Relaxed surfaces of Ta2MoO6 (P-31m)

Miller indices refer to the conventional cell with roughly a = 5.2 Å, c = 4.7 Å. A slab's termination, or an adsorbate's site, needn't be the most stable one. Unless it was free, the lattice is the bulk crystal's, which may come from another functional.

A (0001) slab with OH added as an adsorbate (HMo4O25Ta8, net moment 1 μB), relaxed in r2SCAN+U with the first 11 atoms held:
38
Lattice="5.2034 0 0 0 8.9088 0 0 0 24.1481" pbc="T T F"
Mo 2.508 4.453 6.091
O 3.17 0.002 7.441
O 0.939 1.709 7.444
O 3.52 2.807 7.446
O 0.547 4.455 7.422
O 3.524 6.099 7.445
O 0.937 7.199 7.444
Ta 2.532 7.436 8.45
Ta 2.526 1.469 8.466
Ta 5.143 2.951 8.514
Ta 5.15 5.956 8.527
O 4.236 1.539 9.598
O 1.642 2.933 9.607
O 4.349 4.454 9.623
O 1.647 5.973 9.609
O 4.234 7.369 9.596
O 1.725 8.908 9.592
Mo 2.546 4.452 10.84
Mo 5.136 8.908 10.797
O 3.321 8.905 11.949
O 0.848 1.541 11.999
O 0.845 7.364 11.998
O 3.472 2.924 12.06
O 0.77 4.451 12.079
O 3.475 5.98 12.061
Ta 2.522 1.487 13.07
Ta 2.519 7.416 13.066
Ta 5.161 2.972 13.216
Ta 5.16 5.932 13.218
O 4.209 1.537 14.144
O 4.208 7.367 14.147
O 1.932 8.905 14.148
O 1.564 2.717 14.187
O 4.51 4.451 14.217
O 1.564 6.185 14.186
Mo 4.879 8.896 15.611
O 0.573 8.795 17.336
H 0.065 8.743 18.151

A (0001) slab with OH added as an adsorbate (HMo4O25Ta8, net moment 1 μB), relaxed in r2SCAN+U with the first 11 atoms held:
38
Lattice="5.2034 0 0 0 8.9088 0 0 0 24.1481" pbc="T T F"
Mo 2.508 4.453 6.091
O 3.17 0.002 7.441
O 0.939 1.709 7.444
O 3.52 2.807 7.446
O 0.547 4.455 7.422
O 3.524 6.099 7.445
O 0.937 7.199 7.444
Ta 2.532 7.436 8.45
Ta 2.526 1.469 8.466
Ta 5.143 2.951 8.514
Ta 5.15 5.956 8.527
O 4.236 1.537 9.597
O 1.643 2.936 9.608
O 4.348 4.453 9.624
O 1.646 5.971 9.607
O 4.235 7.37 9.597
O 1.725 8.907 9.592
Mo 2.549 4.452 10.841
Mo 5.138 8.908 10.798
O 0.851 1.539 12.001
O 0.851 7.367 12
O 3.326 8.907 11.952
O 3.476 2.925 12.062
O 0.773 4.451 12.082
O 3.479 5.98 12.061
Ta 2.525 1.487 13.073
Ta 2.521 7.416 13.068
Ta 5.164 2.969 13.219
Ta 5.164 5.929 13.219
O 4.212 1.538 14.15
O 4.213 7.367 14.149
O 1.568 2.717 14.19
O 4.514 4.451 14.22
O 1.571 6.182 14.185
O 1.935 8.904 14.151
Mo 4.877 8.885 15.614
O 0.558 8.711 17.34
H 0.048 8.616 18.149

A (0001) slab with O added as an adsorbate (Mo4O25Ta8, net moment 2 μB), relaxed in r2SCAN+U with the first 11 atoms held:
37
Lattice="5.2034 0 0 0 8.9088 0 0 0 24.1481" pbc="T T F"
Mo 2.508 4.453 6.091
O 3.17 0.002 7.441
O 0.939 1.709 7.444
O 3.52 2.807 7.446
O 0.547 4.455 7.422
O 3.524 6.099 7.445
O 0.937 7.199 7.444
Ta 2.532 7.436 8.45
Ta 2.526 1.469 8.466
Ta 5.143 2.951 8.514
Ta 5.15 5.956 8.527
O 1.723 -0.001 9.593
O 4.231 1.546 9.603
O 1.645 2.938 9.613
O 4.358 4.453 9.63
O 1.649 5.972 9.606
O 4.222 7.355 9.598
Mo 2.565 4.467 10.838
Mo 5.134 8.904 10.8
O 3.324 0.034 12.001
O 0.821 1.495 11.985
O 0.86 7.362 11.978
O 3.485 2.986 12.091
O 0.815 4.494 12.115
O 3.484 5.986 12.088
Ta 2.522 7.442 12.975
Ta 2.51 1.628 13.063
Ta 0.091 2.959 13.194
Ta 5.181 5.911 13.299
O 4.23 1.526 14.146
O 4.234 7.428 14.149
O 1.81 8.906 14.135
O 4.556 4.453 14.246
O 1.588 6.258 14.216
O 1.515 2.58 14.427
Mo 0.018 0.047 15.223
O 0.06 0.065 16.883

A (0001) slab with O added as an adsorbate (Mo4O25Ta8, net moment 2 μB), relaxed in r2SCAN+U with the first 11 atoms held:
37
Lattice="5.2034 0 0 0 8.9088 0 0 0 24.1481" pbc="T T F"
Mo 2.508 4.453 6.091
O 3.17 0.002 7.441
O 0.939 1.709 7.444
O 3.52 2.807 7.446
O 0.547 4.455 7.422
O 3.524 6.099 7.445
O 0.937 7.199 7.444
Ta 2.532 7.436 8.45
Ta 2.526 1.469 8.466
Ta 5.143 2.951 8.514
Ta 5.15 5.956 8.527
O 1.728 -0.001 9.6
O 4.244 1.53 9.595
O 1.639 2.931 9.604
O 4.351 4.454 9.621
O 1.643 5.982 9.607
O 4.234 7.372 9.601
Mo 2.54 4.439 10.825
Mo 5.151 8.908 10.815
O 3.34 0.002 12.025
O 0.856 1.518 12.041
O 3.453 2.928 11.976
O 0.86 7.349 11.992
O 0.789 4.438 12.088
O 3.471 5.956 12.083
Ta 2.528 7.406 12.996
Ta 2.598 1.576 13.184
Ta 5.104 2.865 13.165
Ta 5.187 5.821 13.239
O 4.228 7.339 14.147
O 1.575 2.71 14.232
O 4.516 4.384 14.228
O 1.564 6.208 14.199
O 1.831 8.86 14.195
O 4.299 1.378 14.264
Mo 0.059 8.756 15.304
O 0.137 8.656 16.964

A (0001) slab with O added as an adsorbate (Mo4O25Ta8, net moment 4 μB), relaxed in r2SCAN+U with the first 11 atoms held:
37
Lattice="5.2034 0 0 0 8.9088 0 0 0 24.1481" pbc="T T F"
Mo 2.508 4.453 6.091
O 3.17 0.002 7.441
O 0.939 1.709 7.444
O 3.52 2.807 7.446
O 0.547 4.455 7.422
O 3.524 6.099 7.445
O 0.937 7.199 7.444
Ta 2.532 7.436 8.45
Ta 2.526 1.469 8.466
Ta 5.143 2.951 8.514
Ta 5.15 5.956 8.527
O 4.233 1.536 9.604
O 1.634 2.92 9.608
O 4.354 4.454 9.622
O 1.642 5.976 9.605
O 4.24 7.375 9.601
O 1.727 8.905 9.6
Mo 5.154 0.002 10.816
Mo 2.551 4.466 10.821
O 0.867 1.559 11.998
O 3.452 5.947 12.012
O 0.866 7.404 12.047
O 3.345 8.906 12.034
O 3.476 2.946 12.085
O 0.792 4.472 12.086
Ta 2.529 1.507 13.016
Ta 5.19 3.096 13.23
Ta 5.128 6.057 13.169
Ta 2.626 7.338 13.185
O 1.829 0.044 14.201
O 4.233 1.57 14.156
O 1.565 2.706 14.203
O 4.528 4.531 14.225
O 1.597 6.198 14.227
O 4.3 7.512 14.307
Mo 0.06 0.152 15.298
O 0.118 0.24 16.957

A (0001) slab with O2H added as an adsorbate (HMo4O26Ta8, net moment 3 μB), relaxed in r2SCAN+U with the first 11 atoms held:
39
Lattice="5.2034 0 0 0 8.9088 0 0 0 24.1481" pbc="T T F"
Mo 2.508 4.453 6.091
O 3.17 0.002 7.441
O 0.939 1.709 7.444
O 3.52 2.807 7.446
O 0.547 4.455 7.422
O 3.524 6.099 7.445
O 0.937 7.199 7.444
Ta 2.532 7.436 8.45
Ta 2.526 1.469 8.466
Ta 5.143 2.951 8.514
Ta 5.15 5.956 8.527
O 4.236 1.54 9.6
O 1.638 2.928 9.606
O 4.347 4.453 9.62
O 1.647 5.976 9.61
O 4.236 7.374 9.596
O 1.727 8.906 9.596
Mo 5.145 0.008 10.805
Mo 2.544 4.444 10.834
O 3.329 0.003 11.976
O 0.861 1.552 12.002
O 3.482 5.954 12.037
O 0.812 7.366 12.016
O 3.455 2.923 12.06
O 0.763 4.467 12.077
Ta 2.552 7.384 12.962
Ta 5.161 2.977 13.142
Ta 2.536 1.494 13.161
Ta 5.186 5.94 13.303
O 4.233 1.544 14.147
O 1.849 8.887 14.137
O 1.546 2.721 14.204
O 4.516 4.435 14.222
O 1.626 6.153 14.163
O 4.126 7.337 14.164
Mo 0.003 8.768 15.358
H 3.68 7.116 16.91
O 0.363 7.51 16.85
O 4.183 7.915 17.141

A (0001) slab with O2H added as an adsorbate (HMo4O26Ta8, net moment 1 μB), relaxed in r2SCAN+U with the first 11 atoms held:
39
Lattice="5.2034 0 0 0 8.9088 0 0 0 24.1481" pbc="T T F"
Mo 2.508 4.453 6.091
O 3.17 0.002 7.441
O 0.939 1.709 7.444
O 3.52 2.807 7.446
O 0.547 4.455 7.422
O 3.524 6.099 7.445
O 0.937 7.199 7.444
Ta 2.532 7.436 8.45
Ta 2.526 1.469 8.466
Ta 5.143 2.951 8.514
Ta 5.15 5.956 8.527
O 4.236 1.539 9.598
O 1.642 2.932 9.608
O 4.349 4.454 9.623
O 1.647 5.973 9.608
O 4.235 7.37 9.596
O 1.726 8.908 9.593
Mo 5.137 0 10.799
Mo 2.547 4.452 10.837
O 3.327 0 11.961
O 0.847 1.538 12.007
O 0.846 7.368 12
O 3.472 2.92 12.057
O 0.769 4.452 12.074
O 3.472 5.982 12.054
Ta 2.515 1.494 13.083
Ta 2.529 7.416 13.065
Ta 5.157 2.982 13.211
Ta 5.164 5.939 13.215
O 4.201 1.56 14.158
O 1.563 2.73 14.185
O 4.509 4.458 14.213
O 1.563 6.193 14.191
O 4.197 7.344 14.152
O 1.932 8.907 14.159
Mo 4.913 0.044 15.586
O 0.493 0.897 17.24
H 1.527 8.202 17.497
O 0.571 8.362 17.511

A (0001) slab with O2H added as an adsorbate (HMo4O26Ta8, net moment 3 μB), relaxed in r2SCAN+U with the first 11 atoms held:
39
Lattice="5.2034 0 0 0 8.9088 0 0 0 24.1481" pbc="T T F"
Mo 2.508 4.453 6.091
O 3.17 0.002 7.441
O 0.939 1.709 7.444
O 3.52 2.807 7.446
O 0.547 4.455 7.422
O 3.524 6.099 7.445
O 0.937 7.199 7.444
Ta 2.532 7.436 8.45
Ta 2.526 1.469 8.466
Ta 5.143 2.951 8.514
Ta 5.15 5.956 8.527
O 1.725 -0.001 9.596
O 4.236 1.541 9.602
O 1.638 2.927 9.607
O 4.349 4.453 9.621
O 1.648 5.972 9.603
O 4.237 7.375 9.597
Mo 5.147 0.008 10.811
Mo 2.543 4.44 10.825
O 3.324 0.024 11.998
O 0.837 1.545 12.027
O 3.483 5.972 12.033
O 0.878 7.364 11.98
O 3.426 2.921 12.06
O 0.767 4.446 12.055
Ta 2.583 7.4 13.015
Ta 2.512 1.514 13.168
Ta 5.12 2.961 13.187
Ta 0.011 5.919 13.207
O 4.238 7.36 14.109
O 4.183 1.584 14.179
O 1.524 2.731 14.217
O 4.512 4.469 14.196
O 1.607 6.181 14.168
O 1.851 8.866 14.173
Mo 0.089 8.804 15.492
O 0.446 0.899 17.201
O 4.242 0.479 17.326
H 4.282 8.733 18.038

A (0001) slab with O2H added as an adsorbate (HMo4O26Ta8, net moment 1 μB), relaxed in r2SCAN+U with the first 11 atoms held:
39
Lattice="5.2034 0 0 0 8.9088 0 0 0 24.1481" pbc="T T F"
Mo 2.508 4.453 6.091
O 3.17 0.002 7.441
O 0.939 1.709 7.444
O 3.52 2.807 7.446
O 0.547 4.455 7.422
O 3.524 6.099 7.445
O 0.937 7.199 7.444
Ta 2.532 7.436 8.45
Ta 2.526 1.469 8.466
Ta 5.143 2.951 8.514
Ta 5.15 5.956 8.527
O 4.239 1.534 9.598
O 1.643 2.935 9.601
O 4.348 4.455 9.62
O 1.642 5.98 9.608
O 4.232 7.368 9.599
O 1.725 8.907 9.597
Mo 2.542 4.462 10.824
Mo 5.144 8.901 10.812
O 0.884 1.536 11.986
O 3.48 2.924 12.025
O 0.808 7.361 12.03
O 3.321 8.878 12
O 0.765 4.468 12.052
O 3.422 5.985 12.058
Ta 2.595 1.506 13.058
Ta 2.497 7.394 13.126
Ta 0.019 2.99 13.161
Ta 5.105 5.949 13.234
O 4.244 1.56 14.116
O 1.858 0.033 14.174
O 1.6 2.731 14.164
O 4.507 4.418 14.191
O 1.511 6.191 14.223
O 4.122 7.274 14.2
Mo 0.145 0.201 15.564
O 0.524 7.997 17.214
H 3.816 7.828 17.414
O 4.408 8.596 17.463

A (0001) slab with O2H added as an adsorbate (HMo4O26Ta8, net moment 1 μB), relaxed in r2SCAN+U with the first 11 atoms held:
39
Lattice="5.2034 0 0 0 8.9088 0 0 0 24.1481" pbc="T T F"
Mo 2.508 4.453 6.091
O 3.17 0.002 7.441
O 0.939 1.709 7.444
O 3.52 2.807 7.446
O 0.547 4.455 7.422
O 3.524 6.099 7.445
O 0.937 7.199 7.444
Ta 2.532 7.436 8.45
Ta 2.526 1.469 8.466
Ta 5.143 2.951 8.514
Ta 5.15 5.956 8.527
O 1.728 -0.001 9.596
O 4.236 1.539 9.599
O 1.64 2.93 9.606
O 4.348 4.454 9.621
O 1.647 5.972 9.604
O 4.236 7.372 9.597
Mo 5.144 0.003 10.806
Mo 2.544 4.446 10.827
O 3.333 0.008 11.987
O 0.838 1.547 12.014
O 3.452 2.92 12.044
O 3.468 5.98 12.04
O 0.858 7.36 11.987
O 0.762 4.451 12.058
Ta 2.523 1.507 13.105
Ta 2.553 7.406 13.059
Ta 5.142 2.969 13.21
Ta 5.182 5.926 13.188
O 4.204 7.337 14.143
O 1.855 8.892 14.136
O 4.17 1.599 14.174
O 1.555 2.74 14.191
O 4.508 4.465 14.2
O 1.567 6.191 14.184
Mo 0.034 8.835 15.542
H 2.487 1.969 16.687
O 2.301 1.036 16.864
O 0.847 1.089 16.912

A (0001) slab with O2H added as an adsorbate (HMo4O26Ta8, net moment 1 μB), relaxed in r2SCAN+U with the first 11 atoms held:
39
Lattice="5.2034 0 0 0 8.9088 0 0 0 24.1481" pbc="T T F"
Mo 2.508 4.453 6.091
O 3.17 0.002 7.441
O 0.939 1.709 7.444
O 3.52 2.807 7.446
O 0.547 4.455 7.422
O 3.524 6.099 7.445
O 0.937 7.199 7.444
Ta 2.532 7.436 8.45
Ta 2.526 1.469 8.466
Ta 5.143 2.951 8.514
Ta 5.15 5.956 8.527
O 4.239 1.532 9.598
O 1.643 2.937 9.602
O 4.35 4.454 9.621
O 1.643 5.976 9.607
O 4.234 7.37 9.6
O 1.725 8.906 9.597
Mo 2.547 4.461 10.826
Mo 5.147 8.901 10.813
O 0.889 1.535 11.988
O 3.485 2.925 12.033
O 0.821 7.362 12.03
O 3.33 8.883 12.005
O 0.769 4.465 12.053
O 3.431 5.981 12.055
Ta 2.595 1.505 13.064
Ta 2.509 7.391 13.125
Ta 0.018 2.988 13.166
Ta 5.12 5.945 13.232
O 4.246 1.563 14.128
O 1.861 0.028 14.172
O 1.602 2.73 14.17
O 4.516 4.421 14.195
O 1.528 6.182 14.218
O 4.137 7.277 14.192
Mo 0.16 0.207 15.576
O 0.561 7.979 17.201
H 3.862 7.871 17.514
O 4.483 8.617 17.529
